Relaxed structures from a DFT study of gaseous FeF3; name: iron trifluoride

They can include metastable forms and fragments. An ion may have rearranged or come apart. Learned potentials proposed many of the starting structures.

The neutral form of FeF3 (3 F and 1 Fe atoms, sextet), relaxed in ωB97X-D3(BJ):
4
pbc="F F F"
Fe 0 0.001 0
F 0.353 1.049 -1.361
F 1.227 -0.306 1.214
F -1.58 -0.744 0.148

The cation of FeF3 (3 F and 1 Fe atoms, charge +1, quintet), relaxed in ωB97X-D3(BJ):
4
pbc="F F F"
Fe -0.026 -0.133 0.12
F 0.209 1.067 -0.972
F 1.376 -0.232 0.995
F -1.559 -0.702 -0.143

The anion of FeF3 (3 F and 1 Fe atoms, charge -1, quintet), relaxed in ωB97X-D3(BJ):
4
pbc="F F F"
Fe 0 0 0
F 0.997 -1.487 -0.504
F 0.479 1.69 -0.609
F -1.476 -0.203 1.113
